Tetragonal Ca8Pd3Au from first principles

Ca8Pd3Au was modelled from Ca2Ag (I4/mcm; itself a constructed crystal) by replacing 75% of the Ag by Zn in an ordered pattern, then replacing Zn by Pd, then replacing Ag by Au.

We optimised the atoms and lattice with plane-wave r2SCAN, keeping the symmetry. For comparison we relaxed it with the hybrid HSE06 and PBEsol.

Computing times, on virtual CPUs of a shared Intel Xeon server
Method | k-points | One run
r2SCAN | 5×4×4 | 2.4 min on 2 CPUs
PBEsol | 5×4×4 | 3.6 min on 1 CPU
r2SCAN+D3(BJ)-ATM | 5×4×4 | 3.3 min on 1 CPU
HSE06 | 5×4×4 | 3.3 min on 8 CPUs
One run is the wall time to compute the 12-atom cell from scratch, at fixed geometry with those k-points, plus any analysis of its bands, orbitals and charges, which differs between methods.

HSE06 tends to make a metal's bands too wide and its moments too large, so a GGA is often nearer to measurement. The density of states is a broadened average over interpolated bands, and can be 20% or more from the value at the Fermi level itself.

Formation energy (eV/atom): r2SCAN gives −0.532, HSE06 gives −0.555, PBEsol gives −0.507
Volume per atom (Å³): r2SCAN gives 28.08, HSE06 gives 28.79, PBEsol gives 26.93
Bulk modulus (GPa): PBEsol gives 40
Density of states within 0.4 eV of E_F (states/eV per atom): r2SCAN gives 0.58, HSE06 gives 0.51, PBEsol gives 0.65
Shear modulus (GPa): PBEsol gives 16
Debye temperature from elasticity (K): PBEsol gives 212

It has no band gap in r2SCAN. It has none in HSE06 either.

At 0 K, r2SCAN finds a vibration that is very soft or unstable, though PBEsol finds no imaginary vibration at the zone centre.

The crystal is tetragonal (P422). Its primitive cell in extended XYZ format, in Å:
12
Lattice="0 0 -6.6061 0 7.1414 0 7.1414 0 0" pbc="T T T"
Ca 1.334 4.875 -0.014
Ca 4.875 1.334 -3.29
Ca 2.267 5.807 -3.29
Ca 5.807 2.267 -0.014
Ca 2.267 1.334 -0.014
Ca 5.807 4.875 -3.29
Ca 1.334 2.267 -3.29
Ca 4.875 5.807 -0.014
Au 0 0 -4.955
Pd 3.571 3.571 -1.652
Pd 0 0 -1.652
Pd 3.571 3.571 -4.955